Relaxed surfaces of CaSnSiO5 (C2/c)

Miller indices refer to the conventional cell with roughly a = 6.7 Å, b = 8.9 Å, c = 7.1 Å, beta = 113.3°. A slab's termination, or an adsorbate's site, needn't be the most stable one. Unless it was free, the lattice is the bulk crystal's, which may come from another functional.

A (100) slab (8 Ca, 40 O, 8 Si and 8 Sn atoms), relaxed in r2SCAN:
64
Lattice="7.1725 0 0 0 8.9022 0 0 0 26.3831" pbc="T T F"
O 4.417 0.749 7.67
O 0.831 8.153 7.67
O 6.645 2.447 7.982
O 3.059 6.456 7.982
O 1.934 3.69 8.141
O 5.52 5.212 8.141
Ca 2.008 1.257 8.291
Ca 5.594 7.645 8.291
Si 5.327 1.667 8.619
Si 1.74 7.235 8.619
Sn 0.052 4.252 8.66
Sn 3.638 4.651 8.66
O 4.343 2.816 9.313
O 0.757 6.086 9.313
O 6.003 0.613 9.69
O 2.417 8.29 9.69
O 6.954 3.839 10.608
O 3.368 5.063 10.608
O 1.652 1.923 10.932
O 5.238 6.979 10.932
Sn 2.225 0.015 11.623
Sn 5.811 8.887 11.623
O 4.026 0.791 11.679
Si 0.487 2.801 11.674
Ca 3.986 3.009 11.697
Ca 0.4 5.893 11.697
Si 4.074 6.101 11.674
O 0.44 8.111 11.679
O 6.492 1.865 12.329
O 2.906 7.037 12.329
O 1.185 3.826 12.743
O 4.771 5.076 12.743
O 1.983 0.625 13.641
O 5.569 8.277 13.641
O 3.848 2.586 14.055
O 0.262 6.316 14.055
Ca 6.354 1.442 14.686
Si 2.68 1.65 14.709
O 6.314 3.66 14.704
O 2.728 5.242 14.704
Si 6.266 7.252 14.709
Ca 2.767 7.46 14.686
Sn 0.943 4.436 14.76
Sn 4.529 4.466 14.76
O 1.515 2.528 15.451
O 5.102 6.374 15.451
O 3.386 0.612 15.775
O 6.972 8.29 15.775
O 4.337 3.839 16.693
O 0.751 5.064 16.693
O 5.997 1.635 17.07
O 2.411 7.268 17.07
Sn 3.116 0.199 17.723
Sn 6.702 8.703 17.723
Si 5.014 2.784 17.764
Si 1.427 6.118 17.764
Ca 1.16 3.194 18.093
Ca 4.746 5.709 18.093
O 1.234 0.761 18.242
O 4.82 8.141 18.242
O 3.695 2.004 18.401
O 0.108 6.898 18.401
O 5.923 3.702 18.713
O 2.336 5.201 18.713
